Relaxed point defects in W3S7Na (P1)

Each is one defect in a periodic cell, named by the atoms that it adds and removes. Nearby atoms may have rearranged, and its site needn't be the most stable one. Unless it was free, the lattice is the bulk crystal's, which may come from another functional.

S in place of one W atom (Na8S57W23, charge -1, atomic moments summing to 0.7 μB), loosely relaxed in r2SCAN+rVV10:
88
Lattice="5.1942 0.7487 11.5263 12.6495 0.0392 -1.1698 1.6032 13.6614 0.6678" pbc="T T T"
W 11.008 2.553 -0.826
W 12.605 5.294 -0.765
W 7.846 2.546 -0.536
W 9.433 5.282 -0.479
W 11.026 8.017 -0.467
W 12.615 10.768 -0.48
W 14.182 13.486 -0.485
W 4.688 2.537 -0.248
W 6.278 5.275 -0.191
W 7.864 8.013 -0.189
W 9.443 10.749 -0.192
W 11.039 13.476 -0.21
W 1.524 2.525 0.047
W 3.109 5.259 0.107
W 4.699 7.996 0.117
W 6.282 10.737 0.087
W 7.863 13.476 0.088
W 1.538 7.989 0.404
W 3.113 10.726 0.398
S 12.735 1.548 0.52
S 9.573 1.533 0.803
S 11.153 4.266 0.863
S 12.752 7.03 0.891
S 14.329 9.769 0.885
S 6.405 1.527 1.097
S 7.995 4.256 1.151
S 9.58 7.016 1.18
S 11.172 9.77 1.173
S 12.787 12.484 1.188
S 3.25 1.512 1.374
S 4.835 4.247 1.444
S 6.429 7.011 1.465
S 8.001 9.756 1.458
S 9.592 12.489 1.452
S 1.675 4.232 1.739
S 6.413 12.481 1.72
S 3.26 6.992 1.771
S 4.848 9.749 1.759
S 3.272 12.475 2.032
S 13.64 12.051 3.261
S 13.01 4.917 3.854
S 8.448 1.94 3.989
Na 10.785 3.347 4.12
S 9.825 8.665 4.424
S 6.721 5.057 4.482
S 2.373 1.932 4.625
Na 12.168 10.273 4.557
S 7.85 11.686 4.594
W 13.994 3.251 4.916
Na 5.546 10.153 5.059
Na 14.979 13.503 5.106
Na 4.459 3.685 5.164
W 7.746 3.386 5.489
Na 14.354 6.677 5.584
S 3.674 8.214 5.652
W 8.957 10.186 5.765
S 16.515 11.315 5.76
S 12.521 2.045 6.003
Na 8.39 6.78 5.998
S 15.924 9.396 6.149
S 15.48 4.115 6.267
Na 9.038 13.578 6.346
S 13.9 9.282 6.478
S 9.467 4.191 6.578
S 6.363 2.334 6.824
S 10.554 11.217 6.855
S 7.543 9.219 7.126
S 14.478 2.492 9.229
S 16.073 5.241 9.301
S 17.653 7.952 9.306
S 11.315 2.489 9.517
S 12.904 5.225 9.567
S 14.5 7.938 9.602
S 16.077 10.67 9.592
S 17.662 13.41 9.563
S 8.156 2.488 9.804
S 9.742 5.222 9.873
S 11.327 7.936 9.883
S 12.916 10.663 9.87
S 14.501 13.403 9.867
S 4.983 2.467 10.111
S 11.336 13.391 10.142
S 6.575 5.206 10.157
S 8.171 7.915 10.193
S 9.738 10.644 10.18
S 8.159 13.376 10.449
S 6.584 10.643 10.464
W 9.896 14.215 11.889

One interstitial Na atom (Na21S140W60, charge +1), loosely relaxed in r2SCAN+rVV10:
221
Lattice="-2.7337 -12.9322 11.4433 11.0464 -13.6222 -1.8376 6.7974 14.4101 12.1941" pbc="T T T"
S 11.094 -12.121 -0.167
S 9.518 -9.401 0.184
S 6.356 -9.417 0.471
S 4.786 -6.657 0.798
S 3.206 -3.915 1.084
S 1.621 -1.195 1.355
S 10.798 -15.829 2.554
S 11.795 -8.742 3.081
Na 8.714 -17.495 3.182
S 7.171 -11.654 3.348
Na 9.315 -9.894 3.597
S 5.188 -8.678 3.77
S 7.987 -5.082 3.785
Na 10.329 -3.595 3.802
S 6.333 -1.885 3.923
Na 11.644 -13.765 4.15
Na 2.983 -10.294 4.177
W 12.623 -10.397 4.259
S 1.912 -5.052 4.43
Na 4.018 -3.269 4.442
W 6.26 -10.294 4.827
S 2.476 1.647 4.829
Na 6.019 -13.786 4.854
Na 13.193 -6.942 4.879
W 7.286 -3.474 5.117
S 7.359 -16.276 5.445
S 11.075 -11.328 5.491
Na 6.575 -6.889 5.507
Na 7.809 -0.087 5.513
W 0.956 -3.518 5.685
S 12.158 -4.492 5.87
S 7.857 -9.401 6.028
S 4.868 -11.453 6.057
Na 0.574 -6.985 6.07
S 8.979 -2.581 6.181
S 5.803 -4.315 6.49
S 1.572 -9.582 6.598
S 6.312 2.14 6.604
S 2.46 -2.26 6.688
S -0.399 -4.497 7.094
S 3.2 4.043 7.318
Na 3.89 1.209 7.589
S 6.499 -22.104 8.535
S 8.08 -19.395 8.54
S 9.665 -16.668 8.526
S 11.239 -13.928 8.517
S 12.837 -11.157 8.552
S 6.494 -16.685 8.833
S 8.086 -13.933 8.802
S 9.669 -11.175 8.849
S 4.925 -19.414 8.851
S 11.258 -8.439 8.902
S 12.853 -5.734 8.938
S 14.422 -3.008 8.919
S 16.014 -0.257 8.878
S 3.342 -16.688 9.117
S 4.918 -13.951 9.104
S 6.517 -11.178 9.13
S 8.105 -8.444 9.212
S 9.685 -5.734 9.213
S 11.271 -3.01 9.194
S 12.845 -0.271 9.175
S 1.762 -13.956 9.391
S 3.35 -11.201 9.428
S 4.938 -8.463 9.476
S 6.53 -5.754 9.509
S 8.097 -3.025 9.496
S 9.688 -0.272 9.46
S 11.275 2.487 9.501
S 0.194 -11.205 9.712
S 1.779 -8.468 9.785
S 3.359 -5.754 9.788
S 4.945 -3.029 9.773
S 6.52 -0.288 9.764
S 8.118 2.484 9.789
W 6.638 -24.044 9.932
S 9.706 5.222 9.872
W 8.23 -21.305 9.994
W 9.81 -18.568 9.994
W 11.387 -15.833 9.986
W 12.965 -13.091 9.969
S -1.391 -8.482 10.055
S 0.203 -5.774 10.096
S 1.771 -3.046 10.078
S 3.36 -0.291 10.059
S 4.949 2.468 10.106
S 6.538 5.206 10.148
S 8.134 7.909 10.188
W 5.057 -21.32 10.289
W 6.648 -18.583 10.299
W 8.229 -15.842 10.268
W 9.81 -13.104 10.273
W 11.398 -10.371 10.318
W 17.739 0.576 10.348
W 12.983 -7.639 10.381
W 14.574 -4.903 10.388
W 16.156 -2.163 10.351
W 6.647 -13.112 10.549
S 3.378 5.201 10.467
S 4.961 7.908 10.468
S 6.549 10.633 10.451
W 3.485 -18.587 10.587
W 5.063 -15.853 10.578
W 8.241 -10.381 10.611
W 14.572 0.571 10.621
W 9.83 -7.642 10.672
W 11.41 -4.905 10.669
W 12.988 -2.171 10.656
W 1.904 -15.863 10.858
W 3.488 -13.125 10.859
W 5.077 -10.392 10.898
W 9.829 -2.18 10.929
W 11.413 0.559 10.928
W 6.66 -7.658 10.959
W 8.249 -4.921 10.965
W 13.005 3.29 10.97
W 0.323 -13.134 11.139
W 1.917 -10.405 11.188
W 3.508 -7.662 11.244
W 5.087 -4.927 11.243
W 6.663 -2.192 11.236
W 8.249 0.551 11.209
S 9.951 -22.333 11.321
W 9.844 3.281 11.264
W 11.436 6.019 11.332
W -1.248 -10.415 11.472
W 0.335 -7.679 11.534
W 1.925 -4.943 11.545
W 3.506 -2.207 11.513
W 5.092 0.536 11.528
S 9.949 -16.824 11.638
S 11.537 -14.091 11.628
S 13.122 -11.386 11.648
W 6.685 3.273 11.562
W 8.264 6.003 11.628
W 9.855 8.739 11.641
S 8.378 -19.569 11.65
S 14.71 -8.651 11.722
S 5.206 -19.586 11.948
S 6.799 -16.829 11.938
S 8.361 -14.1 11.906
W 3.515 3.262 11.866
W 5.11 5.998 11.923
W 6.691 8.734 11.92
W 8.269 11.469 11.914
S 9.96 -11.393 11.956
S 11.546 -8.666 12.011
S 13.129 -5.903 12.036
S 14.723 -3.145 12.023
S 16.283 -0.412 11.976
S 3.624 -16.842 12.231
S 5.218 -14.107 12.213
S 6.801 -11.407 12.227
S 8.383 -8.669 12.306
S 9.974 -5.904 12.325
S 11.546 -3.157 12.307
S 13.142 -0.422 12.286
S 14.728 2.275 12.3
S 2.037 -14.119 12.494
S 3.638 -11.412 12.536
S 5.221 -8.682 12.587
S 6.804 -5.922 12.613
S 8.397 -3.165 12.601
S 9.964 -0.435 12.562
S 11.566 2.27 12.608
S 0.475 -11.422 12.814
S 2.062 -8.689 12.877
S 3.653 -5.926 12.899
S 5.224 -3.183 12.888
S 6.822 -0.448 12.874
S 8.407 2.256 12.888
S 9.99 4.988 12.964
S 0.483 -5.946 13.194
S 2.075 -3.189 13.184
S 3.637 -0.462 13.152
S 5.243 2.251 13.201
S 6.829 4.975 13.257
S 8.41 7.737 13.288
S 5.257 7.735 13.578
S 6.828 10.477 13.563
S 11.673 -17.991 14.602
S 9.8 -14.906 14.819
S 12.191 -10.957 14.872
Na 14.471 -9.392 15.148
S 5.862 -10.822 15.347
S 13.124 -4.397 15.263
S 10.424 -7.851 15.353
S 11.425 -1.247 15.446
Na 8.151 -9.338 15.722
Na 1.791 -9.43 15.863
S 6.92 -4.365 15.901
W 10.857 -16.459 15.968
S 4.021 -7.819 16
Na 9.192 -2.777 15.971
S 5.125 -1.239 16.046
S 7.438 2.675 16.099
W 11.379 -9.561 16.365
Na 11.132 -13.028 16.531
Na 2.883 -2.779 16.548
W 12.45 -2.799 16.626
S 5.694 5.79 16.637
W 5.009 -9.551 16.912
S 12.49 -15.496 17.062
Na 11.923 -6.189 17.118
W 6.143 -2.788 17.234
S 9.918 -10.654 17.586
S 13.028 -8.781 17.574
W 6.681 4.077 17.618
Na 5.675 -6.181 17.681
Na 6.413 0.625 17.788
S 11.027 -3.647 18.052
S 6.637 -8.828 18.172
S 7.789 -1.826 18.311
S 4.696 -3.697 18.604
S 5.249 2.996 18.875
S 14.865 -10.431 20.363
S 11.71 -10.429 20.645
S 10.129 -7.708 21
S 8.554 -5.003 21.325
S 6.968 -2.297 21.618
S 5.394 0.437 21.881
